Relaxed point defects in Y3BiO6 (R-3)

Each is one defect in a periodic cell, named by the atoms that it adds and removes. Nearby atoms may have rearranged, and its site needn't be the most stable one. Unless it was free, the lattice is the bulk crystal's, which may come from another functional.

One O vacancy (Bi6O35Y18, charge -3, atomic moments summing to 0.7 μB), relaxed in r2SCAN:
59
Lattice="4.8427 -8.3878 0 -4.8427 -8.3878 0 0 0 -11.4816" pbc="T T T"
O -1.222 -12.842 -10.683
O 2.087 -11.413 -10.733
O -0.878 -9.3 -10.722
Y -2.385 -5.288 -10.154
Y 0.924 -7.808 -10.14
Y 1.449 -3.647 -10.074
O 3.138 -8.15 -9.853
O -3.797 -7.015 -9.828
Bi 0.017 -11.175 -9.579
O 0.694 -1.676 -9.48
O 1.689 -5.819 -9.351
O -0.665 -4.049 -9.357
O -1.036 -6.929 -9.344
Y 3.421 -10.297 -9.057
Y -0.942 -14.548 -9.047
Y -2.476 -8.703 -9.047
O 0.877 -13.052 -8.476
O 1.168 -9.46 -8.485
O -1.931 -11.059 -8.411
Bi 0.004 -5.592 -7.76
O -1.013 -14.698 -6.88
O 3.488 -10.314 -6.887
O -2.5 -8.577 -6.888
Y 0.854 -13.44 -6.297
Y -2.387 -10.796 -6.265
Y 1.503 -9.352 -6.289
O 0.654 -7.199 -6.232
O -1.7 -5.346 -6.247
O 1.061 -4.232 -6.175
O -1.106 -12.496 -5.394
O 1.643 -11.503 -5.375
O -0.586 -9.629 -5.311
Y -1.394 -7.463 -5.33
Y 2.322 -5.895 -5.268
Y -0.915 -3.43 -5.306
Bi 4.811 -8.346 -4.892
O 2.493 -8.242 -4.615
O -3.459 -6.504 -4.642
O 0.937 -2.039 -4.578
Bi -0.016 -11.246 -3.852
O -1.214 -7.374 -3.07
O -0.969 -3.579 -3.044
O 2.459 -5.895 -2.933
Y 2.47 -8.171 -2.411
Y -3.306 -6.535 -2.441
O 1.043 -9.902 -2.252
Bi 0.062 -5.574 -2.29
Y 0.845 -2.093 -2.345
O -1.727 -10.901 -2.236
O 0.55 -12.896 -2.136
O 3.702 -9.75 -1.467
O -3.092 -8.553 -1.527
Y -1.526 -12.963 -1.363
Y 2.352 -11.565 -1.418
Y -0.884 -8.949 -1.426
O 0.909 -7.555 -0.855
O -2.062 -5.433 -0.869
O 1.198 -3.769 -0.806
Bi -0.056 -16.611 -0.051

One O vacancy (Bi6O35Y18, charge +2), loosely relaxed in HSE06:
59
Lattice="4.8427 -8.3878 0 -4.8427 -8.3878 0 0 0 -11.4816" pbc="T T T"
O -1.223 -12.845 -10.691
O 1.974 -11.429 -10.68
O -0.85 -9.302 -10.683
O 0.568 -1.408 -10.278
Y 0.884 -7.786 -10.057
Y 1.429 -3.696 -10.099
Y -2.337 -5.265 -10.035
O 3.16 -8.136 -9.941
O -3.797 -7.039 -9.941
Bi -0.005 -11.189 -9.545
O 1.697 -5.812 -9.257
O -0.635 -3.944 -9.261
O -1.059 -6.942 -9.169
Y 3.341 -10.262 -9.111
Y -2.478 -8.701 -9.107
Y -0.933 -14.525 -9.03
O 0.869 -13.115 -8.452
O -2.283 -10.949 -8.492
O 1.247 -9.486 -8.477
Bi 0.047 -5.569 -7.6
O 3.657 -10.084 -6.899
O -2.78 -8.612 -6.87
O -0.874 -14.889 -6.847
Y 0.935 -13.44 -6.265
Y -2.431 -10.894 -6.263
Y 1.492 -9.303 -6.267
O 0.662 -7.189 -6.096
O -1.676 -5.374 -6.084
O 1.07 -4.295 -5.928
Bi 0.013 -0.045 -5.749
O -1.042 -12.54 -5.459
O 1.68 -11.432 -5.397
O -0.633 -9.677 -5.359
Y -1.454 -7.526 -5.288
Y 2.457 -5.965 -5.181
Y -0.919 -3.379 -5.216
O 2.729 -8.278 -4.61
O -3.593 -6.716 -4.609
O 0.831 -1.885 -4.597
Bi -0.01 -11.243 -3.92
O -1.171 -7.324 -3.072
O -0.916 -3.637 -3.007
O 2.573 -5.984 -2.857
Y 2.328 -8.226 -2.456
Y -3.136 -6.489 -2.493
Y 0.834 -2.146 -2.383
O -1.768 -10.892 -2.258
O 0.985 -9.906 -2.229
O 0.654 -12.956 -2.051
Bi 0.072 -5.581 -1.934
O -3.221 -8.519 -1.554
O 3.743 -9.655 -1.498
Y -1.474 -12.881 -1.396
Y 2.355 -11.547 -1.392
Y -0.943 -8.973 -1.399
O 0.812 -7.466 -0.808
O -1.815 -5.401 -0.798
O 1.176 -3.923 -0.838
Bi -0.08 -16.575 -0.01

One O vacancy (Bi6O35Y18, charge +1, atomic moments summing to 0.6 μB), loosely relaxed in HSE06:
59
Lattice="4.8427 -8.3878 0 -4.8427 -8.3878 0 0 0 -11.4816" pbc="T T T"
O -1.227 -12.831 -10.682
O 2.04 -11.415 -10.699
O -0.876 -9.294 -10.696
Y 0.893 -7.801 -10.069
Y -2.358 -5.268 -10.053
Y 1.439 -3.672 -10.055
O 0.617 -1.537 -9.978
O 3.148 -8.141 -9.95
O -3.795 -7.03 -9.93
Bi -0.005 -11.179 -9.552
O 1.693 -5.826 -9.252
O -1.058 -6.942 -9.193
O -0.65 -3.991 -9.217
Y -0.928 -14.539 -9.068
Y 3.377 -10.266 -9.099
Y -2.493 -8.717 -9.089
O 0.858 -13.09 -8.456
O 1.229 -9.475 -8.456
O -2.122 -10.984 -8.441
Bi 0.03 -5.591 -7.633
O -0.869 -14.897 -6.869
O 3.646 -10.088 -6.877
O -2.778 -8.616 -6.864
Y 0.924 -13.434 -6.27
Y 1.482 -9.305 -6.255
Y -2.399 -10.89 -6.241
O 0.658 -7.199 -6.072
O -1.688 -5.371 -6.095
O 1.067 -4.279 -5.978
Bi 0.007 -0.032 -5.749
O -1.04 -12.552 -5.444
O 1.685 -11.439 -5.394
O -0.636 -9.654 -5.362
Y -1.453 -7.516 -5.283
Y 2.428 -5.953 -5.208
Y -0.912 -3.385 -5.231
O 2.751 -8.248 -4.608
O -3.604 -6.703 -4.614
O 0.839 -1.889 -4.605
Bi -0.012 -11.243 -3.879
O -1.158 -7.277 -3.078
O -0.898 -3.674 -3.023
O 2.401 -5.911 -2.919
Y -3.186 -6.479 -2.478
Y 2.35 -8.18 -2.444
Y 0.854 -2.16 -2.404
O -1.747 -10.921 -2.247
O 0.993 -9.88 -2.247
O 0.628 -12.892 -2.131
Bi 0.064 -5.57 -1.92
O 3.731 -9.68 -1.59
O -3.177 -8.533 -1.648
Y -1.486 -12.942 -1.381
Y 2.362 -11.523 -1.403
Y -0.94 -8.967 -1.41
O 0.807 -7.479 -0.808
O -1.893 -5.394 -0.806
O 1.182 -3.889 -0.798
Bi -0.059 -16.615 -0.041

One O vacancy (Bi6O35Y18), loosely relaxed in HSE06:
59
Lattice="4.8427 -8.3878 0 -4.8427 -8.3878 0 0 0 -11.4816" pbc="T T T"
O -1.235 -12.839 -10.66
O 2.149 -11.402 -10.742
O -0.916 -9.29 -10.719
Y 0.899 -7.815 -10.072
Y -2.365 -5.264 -10.076
O 3.139 -8.156 -9.95
Y 1.448 -3.671 -9.993
O -3.789 -7.022 -9.938
Bi 0.004 -11.175 -9.564
O 0.676 -1.68 -9.513
O -1.054 -6.935 -9.223
O 1.694 -5.842 -9.246
O -0.671 -4.055 -9.181
Y -0.915 -14.57 -9.109
Y 3.417 -10.272 -9.081
Y -2.51 -8.718 -9.082
O 0.863 -13.068 -8.47
O -1.918 -11.032 -8.391
O 1.193 -9.465 -8.429
Bi 0.01 -5.623 -7.659
O -0.861 -14.904 -6.887
O -2.742 -8.616 -6.85
O 3.604 -10.087 -6.829
Y 0.909 -13.423 -6.284
Y -2.379 -10.885 -6.24
Y 1.467 -9.311 -6.235
O -1.701 -5.366 -6.111
O 0.648 -7.214 -6.029
O 1.064 -4.263 -6.019
Bi 0.002 -0.037 -5.757
O -1.048 -12.557 -5.452
O 1.675 -11.446 -5.37
O -0.649 -9.651 -5.305
Y -1.455 -7.502 -5.267
Y 2.418 -5.945 -5.228
Y -0.91 -3.39 -5.24
O 2.775 -8.215 -4.627
O -3.621 -6.679 -4.627
O 0.834 -1.898 -4.605
Bi -0.026 -11.255 -3.851
O -1.138 -7.218 -3.081
O -0.887 -3.701 -3.033
O 2.377 -5.869 -2.947
Y 2.339 -8.138 -2.463
Y -3.211 -6.45 -2.488
Y 0.857 -2.148 -2.397
O 0.97 -9.86 -2.274
O -1.751 -10.93 -2.226
O 0.612 -12.86 -2.095
Bi 0.04 -5.554 -1.903
O -3.157 -8.507 -1.777
O 3.693 -9.665 -1.73
Y -1.498 -12.965 -1.35
Y 2.368 -11.494 -1.421
Y -0.953 -8.95 -1.422
O 0.796 -7.491 -0.806
O -1.91 -5.398 -0.822
O 1.169 -3.851 -0.742
Bi -0.058 -16.636 -0.134

One O vacancy (Bi6O35Y18, charge -1, atomic moments summing to 0.6 μB), loosely relaxed in HSE06:
59
Lattice="4.8427 -8.3878 0 -4.8427 -8.3878 0 0 0 -11.4816" pbc="T T T"
O 2.115 -11.415 -10.753
O -1.229 -12.844 -10.682
O -0.912 -9.276 -10.717
Y 0.909 -7.817 -10.08
Y -2.373 -5.269 -10.092
Y 1.455 -3.662 -10.021
O 3.148 -8.167 -9.921
O -3.79 -7.028 -9.903
Bi 0.005 -11.175 -9.589
O 0.69 -1.679 -9.495
O 1.712 -5.844 -9.303
O -0.669 -4.042 -9.271
O -1.046 -6.929 -9.221
Y -0.918 -14.578 -9.078
Y 3.432 -10.277 -9.046
Y -2.51 -8.714 -9.034
O 0.858 -13.062 -8.49
O 1.193 -9.478 -8.467
O -1.92 -11.041 -8.39
Bi 0.025 -5.591 -7.694
O -0.897 -14.833 -6.844
O 3.554 -10.162 -6.809
O -2.672 -8.612 -6.817
Y 0.902 -13.409 -6.302
Y 1.461 -9.334 -6.266
Y -2.387 -10.856 -6.236
O 0.633 -7.195 -6.153
O -1.676 -5.329 -6.214
O 1.068 -4.267 -6.017
O -1.058 -12.53 -5.423
O 1.653 -11.469 -5.359
Bi 4.826 -8.37 -5.443
O -0.629 -9.646 -5.302
Y -1.427 -7.483 -5.32
Y 2.392 -5.928 -5.255
Y -0.918 -3.394 -5.273
O 2.572 -8.24 -4.657
O -3.481 -6.561 -4.697
O 0.872 -1.964 -4.609
Bi -0.024 -11.249 -3.854
O -1.132 -7.238 -3.098
O 2.334 -5.868 -2.957
O -0.894 -3.704 -3.045
Y 2.38 -8.146 -2.481
Y -3.241 -6.488 -2.528
Y 0.852 -2.137 -2.399
O -1.751 -10.932 -2.213
O 0.994 -9.868 -2.246
O 0.598 -12.891 -2.118
Bi 0.028 -5.57 -1.921
O 3.697 -9.702 -1.677
O -3.13 -8.52 -1.731
Y -1.504 -12.977 -1.365
Y 2.362 -11.516 -1.426
Y -0.937 -8.952 -1.421
O 0.812 -7.489 -0.813
O -1.938 -5.423 -0.833
O 1.166 -3.853 -0.761
Bi -0.052 -16.643 -0.114

One O vacancy (Bi6O35Y18, charge -2), relaxed in HSE06:
59
Lattice="4.8427 -8.3878 0 -4.8427 -8.3878 0 0 0 -11.4816" pbc="T T T"
O 2.089 -11.436 -10.763
O -1.234 -12.837 -10.707
O -0.888 -9.268 -10.724
Y 0.912 -7.811 -10.093
Y -2.378 -5.273 -10.115
Y 1.458 -3.663 -10.049
O 3.142 -8.162 -9.899
O -3.789 -7.02 -9.88
Bi 0.005 -11.177 -9.598
O 0.699 -1.687 -9.492
O -1.033 -6.914 -9.252
O 1.698 -5.835 -9.344
O -0.662 -4.051 -9.348
Y -0.933 -14.557 -9.083
Y 3.429 -10.298 -9.07
Y -2.491 -8.708 -9.05
O 0.877 -13.047 -8.504
O 1.168 -9.469 -8.494
O -1.924 -11.09 -8.406
Bi 0.021 -5.573 -7.732
O -0.984 -14.679 -6.91
O 3.461 -10.32 -6.901
O -2.501 -8.62 -6.894
Y 0.864 -13.431 -6.321
Y -2.392 -10.809 -6.26
Y 1.498 -9.356 -6.298
O -1.681 -5.335 -6.25
O 0.643 -7.187 -6.214
O 1.06 -4.254 -6.035
O -1.072 -12.493 -5.399
Y -1.412 -7.484 -5.363
O 1.631 -11.493 -5.349
O -0.596 -9.649 -5.294
Y 2.376 -5.908 -5.303
Y -0.931 -3.4 -5.315
Bi 4.803 -8.326 -4.887
O -3.442 -6.508 -4.68
O 2.487 -8.259 -4.625
O 0.912 -1.995 -4.577
Bi -0.018 -11.242 -3.87
O -1.151 -7.273 -3.11
O -0.91 -3.678 -3.06
O 2.341 -5.869 -2.972
Y -3.264 -6.53 -2.503
Y 2.431 -8.146 -2.447
Y 0.842 -2.107 -2.369
O -1.755 -10.925 -2.192
O 1.023 -9.867 -2.228
O 0.594 -12.923 -2.101
Bi 0.024 -5.569 -1.965
O -3.086 -8.533 -1.607
O 3.694 -9.744 -1.549
Y -1.506 -12.98 -1.388
Y 2.353 -11.534 -1.436
Y -0.91 -8.953 -1.429
O 0.825 -7.46 -0.822
O -1.921 -5.435 -0.843
O 1.148 -3.874 -0.784
Bi -0.062 -16.613 -0.091

One O vacancy (Bi6O35Y18, charge -3, atomic moments summing to 0.7 μB), relaxed in HSE06:
59
Lattice="4.8427 -8.3878 0 -4.8427 -8.3878 0 0 0 -11.4816" pbc="T T T"
O -1.234 -12.837 -10.682
O 2.099 -11.422 -10.732
O -0.877 -9.295 -10.723
Y -2.38 -5.286 -10.157
Y 0.926 -7.812 -10.141
Y 1.448 -3.651 -10.074
O 3.141 -8.154 -9.851
O -3.795 -7.018 -9.832
Bi 0.014 -11.176 -9.578
O 0.701 -1.687 -9.46
O 1.687 -5.823 -9.354
O -1.033 -6.928 -9.34
O -0.662 -4.056 -9.347
Y -0.943 -14.55 -9.057
Y 3.429 -10.3 -9.052
Y -2.477 -8.703 -9.047
O 0.866 -13.055 -8.482
O 1.169 -9.468 -8.483
O -1.913 -11.057 -8.408
Bi 0.004 -5.598 -7.762
O -1.016 -14.681 -6.889
O 3.475 -10.314 -6.886
O -2.479 -8.585 -6.891
Y 0.849 -13.442 -6.304
Y -2.388 -10.795 -6.265
Y 1.503 -9.353 -6.287
O -1.7 -5.349 -6.257
O 0.648 -7.199 -6.225
O 1.056 -4.231 -6.17
O -1.11 -12.49 -5.4
O 1.634 -11.507 -5.386
O -0.587 -9.634 -5.292
Y -1.397 -7.462 -5.331
Y 2.325 -5.894 -5.276
Y -0.921 -3.43 -5.317
Bi 4.811 -8.341 -4.863
O 2.499 -8.241 -4.619
O -3.456 -6.5 -4.636
O 0.922 -2.033 -4.582
Bi -0.015 -11.249 -3.858
O -1.21 -7.348 -3.063
O -0.972 -3.6 -3.048
O 2.461 -5.894 -2.926
Y 2.461 -8.176 -2.415
Y -3.302 -6.532 -2.434
O -1.725 -10.894 -2.251
O 1.041 -9.906 -2.263
Bi 0.061 -5.569 -2.29
Y 0.847 -2.087 -2.348
O 0.548 -12.898 -2.116
O 3.701 -9.749 -1.484
O -3.09 -8.549 -1.533
Y -1.531 -12.945 -1.366
Y 2.352 -11.567 -1.413
Y -0.881 -8.95 -1.428
O 0.907 -7.576 -0.852
O -2.064 -5.427 -0.866
O 1.209 -3.747 -0.803
Bi -0.057 -16.619 -0.05

One O vacancy (Bi6O35Y18, charge -4), relaxed in HSE06:
59
Lattice="4.8427 -8.3878 0 -4.8427 -8.3878 0 0 0 -11.4816" pbc="T T T"
O -1.226 -12.86 -10.67
O 2.119 -11.392 -10.712
O -0.889 -9.313 -10.712
Y 0.938 -7.83 -10.132
Y -2.401 -5.285 -10.137
Y 1.462 -3.621 -10.029
O 3.149 -8.157 -9.81
O -3.808 -7.024 -9.796
Bi 0.023 -11.176 -9.585
O -1.039 -6.934 -9.39
O 1.687 -5.824 -9.356
O 0.701 -1.669 -9.394
O -0.66 -4.048 -9.336
Y -0.944 -14.549 -9.046
Y 3.43 -10.299 -9.029
Y -2.466 -8.695 -9.034
O 0.846 -13.047 -8.47
O 1.173 -9.5 -8.472
O -1.88 -11.018 -8.4
Bi -0.005 -5.615 -7.796
O -1.012 -14.693 -6.889
O 3.487 -10.303 -6.869
O -2.464 -8.559 -6.881
Y 0.839 -13.45 -6.293
Y -2.38 -10.774 -6.26
Y 1.508 -9.37 -6.273
O 0.677 -7.237 -6.293
O -1.735 -5.361 -6.316
O 1.067 -4.191 -6.31
O -1.138 -12.488 -5.412
O 1.64 -11.527 -5.406
O -0.577 -9.622 -5.282
Y -1.36 -7.432 -5.321
Y 2.289 -5.885 -5.301
Y -0.909 -3.47 -5.335
Bi -0.022 -16.733 -4.833
O 2.507 -8.242 -4.61
O -3.454 -6.486 -4.603
O 0.929 -2.056 -4.571
Bi -0.017 -11.271 -3.843
O -1.228 -7.397 -3.059
O -1.02 -3.555 -3.081
O 2.499 -5.895 -2.963
Bi 0.097 -5.562 -2.771
Y 2.466 -8.2 -2.386
Y -3.317 -6.522 -2.382
O -1.714 -10.88 -2.289
O 1.048 -9.942 -2.283
Y 0.853 -2.065 -2.312
O 0.481 -12.891 -2.116
O 3.703 -9.762 -1.456
O -3.084 -8.545 -1.497
Y 2.351 -11.609 -1.394
Y -0.852 -8.943 -1.411
Y -1.606 -12.924 -1.345
O 0.983 -7.716 -0.792
O -2.237 -5.419 -0.791
O 1.284 -3.56 -0.695
Bi -0.06 -16.631 -0.018

One interstitial He atom (Bi6HeO36Y18), relaxed in r2SCAN with the lattice free:
61
Lattice="4.8439 8.3899 0 4.8439 -8.3899 0 0 16.7798 -11.5005" pbc="T T T"
Bi 4.848 8.379 -11.481
O 3.648 12.288 -10.7
O 6.907 13.776 -10.7
O 3.989 15.854 -10.7
Y 7.314 11.496 -10.071
Y 1.471 13.075 -10.071
Y 5.76 17.346 -10.071
O 5.901 9.73 -9.9
O 0.648 15.182 -9.9
O 7.996 17.005 -9.9
Bi 4.848 13.972 -9.562
O 1.704 10.943 -9.247
O 9.044 12.765 -9.247
O 3.796 18.21 -9.247
Y 3.94 10.604 -9.08
Y 8.219 14.87 -9.08
Y 2.386 16.443 -9.08
O 5.719 12.076 -8.438
O 2.771 14.166 -8.438
O 6.054 15.675 -8.438
Bi 0.004 11.176 -7.654
O 3.655 6.691 -6.88
O 6.907 8.19 -6.88
O 3.983 10.257 -6.88
Y 7.314 5.895 -6.235
Y 1.464 7.486 -6.235
Y 5.767 11.756 -6.235
O 5.902 4.126 -6.078
O 0.638 9.593 -6.078
O 8.005 11.419 -6.078
Bi 4.848 8.379 -5.809
O 1.708 5.353 -5.407
O 9.039 7.173 -5.407
O 3.797 12.611 -5.407
Y 3.949 5.01 -5.235
Y 8.215 9.285 -5.235
Y 2.38 10.842 -5.235
O 5.726 6.467 -4.618
O 2.753 8.575 -4.618
O 6.066 10.095 -4.618
Bi 0.004 5.582 -3.823
He 4.848 8.379 -3.252
O 3.642 1.095 -3.033
O 6.916 2.587 -3.033
O 3.987 4.676 -3.033
Y 7.303 0.311 -2.4
Y 1.477 1.897 -2.4
Y 5.764 6.149 -2.4
O 5.9 -1.456 -2.243
O 0.648 3.996 -2.243
O 7.996 5.818 -2.243
Bi 4.848 2.786 -1.903
O 1.719 -0.247 -1.539
O 9.04 1.592 -1.539
O 3.786 7.012 -1.539
Y 3.939 -0.589 -1.398
Y 8.225 3.686 -1.398
Y 2.38 5.26 -1.398
O 5.716 0.891 -0.775
O 2.773 2.981 -0.775
O 6.055 4.485 -0.775

One interstitial Na atom (Bi6NaO36Y18, charge -1), loosely relaxed in r2SCAN:
61
Lattice="4.8427 -8.3878 0 -4.8427 -8.3878 0 0 0 -11.4816" pbc="T T T"
Bi -4.827 -8.409 -11.363
O -1.229 -12.846 -10.729
O 2.046 -11.469 -10.733
O -0.777 -9.324 -10.732
Y 0.954 -7.817 -10.098
Y -2.369 -5.336 -10.099
Y 1.453 -3.7 -10.09
O 3.174 -8.162 -9.768
O 0.639 -1.602 -9.751
O -3.781 -7.085 -9.742
Bi 0.012 -11.21 -9.606
O -1 -6.97 -9.341
O 1.692 -5.815 -9.305
O -0.655 -4.063 -9.328
Y -0.939 -14.463 -9.097
Y 3.307 -10.402 -9.107
Y -2.325 -8.757 -9.11
O 0.91 -13.056 -8.473
O -2.033 -11.055 -8.474
O 1.169 -9.507 -8.476
Bi 0.004 -5.616 -7.698
Na -4.812 -8.413 -7.489
O 3.567 -10.251 -6.958
O -2.59 -8.61 -6.957
O -0.93 -14.775 -6.95
Y 0.885 -13.438 -6.271
Y -2.353 -10.851 -6.271
Y 1.514 -9.337 -6.269
O 0.644 -7.201 -6.162
O -1.679 -5.363 -6.153
O 1.071 -4.279 -6.174
O -1.044 -12.53 -5.397
O 1.693 -11.461 -5.385
O -0.602 -9.626 -5.39
Y -1.45 -7.511 -5.308
Y 2.385 -5.93 -5.318
Y -0.895 -3.402 -5.312
Bi 0.012 -0.026 -4.657
O 2.553 -8.235 -4.565
O -3.524 -6.511 -4.568
O 1.009 -2.109 -4.569
Bi 0.011 -11.207 -3.835
O -1.227 -7.358 -3.064
O 2.148 -5.818 -3.067
O -0.88 -3.674 -3.063
Y -3.4 -6.564 -2.351
Y 0.9 -2.194 -2.353
Y 2.535 -8.101 -2.348
O 0.635 -12.826 -2.22
O -1.702 -10.936 -2.221
O 1.1 -9.86 -2.221
Bi 0.014 -5.616 -2.001
O -0.669 -15.168 -1.351
Y -1.479 -13.08 -1.43
Y 2.381 -11.559 -1.434
O 3.784 -9.814 -1.358
Y -0.865 -8.978 -1.429
O -3.076 -8.642 -1.362
O 0.9 -7.454 -0.808
O -2.022 -5.459 -0.811
O 1.164 -3.93 -0.803

One interstitial Na atom (Bi6NaO36Y18, atomic moments summing to 0.8 μB), loosely relaxed in r2SCAN:
61
Lattice="4.8427 -8.3878 0 -4.8427 -8.3878 0 0 0 -11.4816" pbc="T T T"
Bi -4.827 -8.41 -11.383
O -1.224 -12.876 -10.724
O 2.072 -11.449 -10.726
O -0.811 -9.309 -10.724
Y 0.958 -7.82 -10.079
Y -2.37 -5.337 -10.076
Y 1.45 -3.697 -10.075
O 3.189 -8.163 -9.755
O -3.787 -7.095 -9.741
O 0.633 -1.589 -9.75
Bi 0.014 -11.209 -9.623
O -0.999 -6.974 -9.296
O 1.697 -5.815 -9.279
O -0.657 -4.06 -9.291
Y -0.943 -14.454 -9.074
Y 3.304 -10.411 -9.083
Y -2.32 -8.755 -9.082
O 0.886 -13.05 -8.468
O -2.02 -11.04 -8.467
O 1.175 -9.531 -8.469
Na -4.826 -8.412 -7.728
Bi 0.009 -5.616 -7.677
O -0.885 -14.854 -6.89
O 3.616 -10.166 -6.897
O -2.69 -8.612 -6.895
Y 0.897 -13.439 -6.266
Y -2.36 -10.86 -6.264
Y 1.505 -9.329 -6.266
O 0.653 -7.204 -6.143
O -1.684 -5.371 -6.136
O 1.069 -4.269 -6.138
O -1.042 -12.541 -5.401
O 1.7 -11.457 -5.397
O -0.613 -9.624 -5.401
Y -1.434 -7.51 -5.288
Y 2.376 -5.919 -5.291
Y -0.903 -3.413 -5.285
Bi 0.011 -0.024 -4.887
O 2.609 -8.229 -4.565
O -3.543 -6.564 -4.568
O 0.972 -2.056 -4.567
Bi 0.014 -11.207 -3.84
O -1.198 -7.336 -3.052
O 2.108 -5.81 -3.053
O -0.87 -3.709 -3.05
Y 2.488 -8.088 -2.341
Y -3.359 -6.526 -2.345
Y 0.913 -2.241 -2.345
O 0.648 -12.809 -2.224
O -1.693 -10.956 -2.225
O 1.082 -9.858 -2.216
Bi 0.013 -5.616 -1.957
O -0.638 -15.202 -1.456
O 3.8 -9.776 -1.457
O -3.117 -8.649 -1.456
Y -1.466 -13.095 -1.429
Y 2.387 -11.543 -1.429
Y -0.881 -8.983 -1.425
O 0.906 -7.475 -0.785
O -2.046 -5.456 -0.785
O 1.181 -3.914 -0.784

One interstitial Na atom (Bi16NaO96Y48, charge +1), relaxed in r2SCAN:
161
Lattice="9.6854 5.5919 7.6544 -9.6854 5.5919 7.6544 0 -11.1838 7.6544" pbc="T T T"
Na 0.57 -2.565 3.741
O -1.257 -1.699 4.546
O 2.081 -0.251 4.638
O -0.877 1.873 4.606
Y -3.383 -0.892 5.22
Y 0.89 3.382 5.232
O 1.054 -4.174 5.342
Y 2.631 -2.454 5.41
O -4.198 1.214 5.397
O 3.123 3.036 5.413
Bi -0.022 0.024 5.758
O -3.149 -3.023 6.088
O -1.072 4.238 6.057
O 4.26 -1.166 6.178
Y 3.373 0.923 6.235
Y -2.487 2.483 6.24
Y -0.947 -3.393 6.287
O 0.871 -1.909 6.86
O -2.071 0.195 6.864
O 1.169 1.683 6.858
Bi -9.65 5.569 7.651
O 2.022 -5.78 8.44
O -6.063 1.106 8.415
O 3.612 1.131 8.432
O -2.809 2.604 8.439
O 6.885 2.591 8.401
O -5.744 4.693 8.444
O 3.935 4.71 8.424
O -1.211 -7.261 8.463
O -0.881 -3.715 8.452
Y -8.204 1.859 8.978
Y 5.695 6.217 9.043
Y 2.448 -8.055 9.063
Y -3.394 -6.472 9.068
Y 0.905 -2.217 9.064
Y -2.396 0.325 9.069
Y 7.306 0.343 9.081
Y 1.43 1.899 9.062
O 7.945 5.852 9.14
Y -3.948 6.177 9.068
O 1.046 -9.838 9.244
O -4.217 -4.367 9.219
O 3.168 -2.553 9.173
O -3.813 -1.431 9.245
O 0.623 4.005 9.225
O -1.72 5.831 9.226
O 5.911 -1.428 9.311
O -9.058 3.983 9.344
Bi 4.769 2.804 9.545
Bi -0.018 -5.588 9.601
Bi -4.855 2.798 9.585
O -3.16 -8.606 9.891
O 4.178 -6.785 9.864
O -1.066 -1.353 9.883
O -8.014 -0.222 9.853
O 1.688 -0.237 9.886
O -0.668 1.588 9.899
Y 8.037 3.754 9.943
O -5.904 7.05 9.915
O 3.757 7.06 9.9
O 9.034 1.631 9.969
Y 2.348 5.288 10.049
Y -0.927 -8.964 10.053
Y 3.361 -4.683 10.055
Y -2.489 -3.108 10.074
Y -5.772 -0.565 10.07
Y 3.92 -0.559 10.063
Y -1.486 3.698 10.056
Y -7.286 5.287 10.082
O 0.85 -7.49 10.695
O -2.106 -5.381 10.703
O 1.216 -3.861 10.689
O -3.996 0.917 10.693
O 5.684 0.947 10.689
O 2.758 2.991 10.674
O -3.663 4.49 10.694
O 5.999 4.542 10.666
O -6.926 2.958 10.791
Bi 4.828 -8.357 11.473
Bi -0.011 -0.014 11.478
O 3.962 -0.88 12.249
O -1.197 3.916 12.247
O 2.054 5.404 12.249
O -0.873 7.481 12.247
O -6.051 -4.471 12.267
O 3.621 -4.487 12.252
O -2.79 -2.975 12.269
O 6.96 -2.995 12.294
O -5.741 -0.879 12.269
Y -2.399 -5.258 12.896
Y 7.308 -5.269 12.921
Y -8.222 -3.688 12.898
Y 1.461 -3.683 12.891
Y -3.933 0.573 12.897
Y 5.739 0.588 12.888
Y 2.459 3.122 12.877
Y -3.36 4.707 12.892
Y 0.902 8.97 12.862
O 1.047 1.355 13.036
O -4.208 6.813 13.018
O 3.136 8.63 13.049
O -3.809 -7.025 13.07
O 5.887 -7.022 13.073
O -9.056 -1.587 13.093
O 0.638 -1.581 13.07
O -1.702 0.227 13.052
O 7.988 0.236 13.069
Bi -4.853 -2.782 13.399
Bi 4.832 -2.785 13.366
Bi -0.008 5.585 13.372
O -7.992 -5.821 13.688
O 1.674 -5.818 13.712
O -0.66 -4 13.719
O 3.786 1.456 13.723
O -3.133 2.563 13.664
O 4.192 4.389 13.693
O -1.052 9.826 13.731
O 9.049 -4.017 13.808
O -5.861 1.422 13.842
Y -5.764 -6.159 13.892
Y 3.91 -6.151 13.88
Y -1.479 -1.894 13.899
Y 8.206 -1.899 13.926
Y -7.325 -0.313 13.902
Y 2.372 -0.31 13.885
Y -0.912 2.217 13.874
Y 3.381 6.491 13.86
Y -2.474 8.061 13.861
O -4.001 -4.669 14.526
O 5.667 -4.656 14.505
O -6.921 -2.586 14.524
O 2.791 -2.591 14.507
O -3.642 -1.088 14.532
O 6.032 -1.099 14.52
O 0.865 3.7 14.499
O -2.081 5.788 14.528
O 1.197 7.297 14.49
Bi -0.02 -5.587 15.292
Bi 4.824 2.814 15.308
Bi -4.728 2.792 15.383
O -1.215 -1.69 16.096
O 2.065 -0.177 16.083
O -0.884 1.895 16.077
Y 2.452 -2.456 16.706
Y -3.376 -0.893 16.728
Y 0.906 3.366 16.692
O 1.034 -4.227 16.859
O 3.131 3.04 16.893
O -4.178 1.217 16.956
Bi -0.007 0.004 17.214
O -1.046 4.247 17.534
O -3.161 -3.023 17.56
O 4.182 -1.193 17.556
Y -0.922 -3.369 17.706
Y 3.361 0.911 17.722
Y -2.431 2.471 17.766
O 0.856 -1.883 18.328
O -2.051 0.189 18.374
O 1.178 1.713 18.355
Bi 4.833 -2.776 19.13
Bi -0.011 5.535 19.134
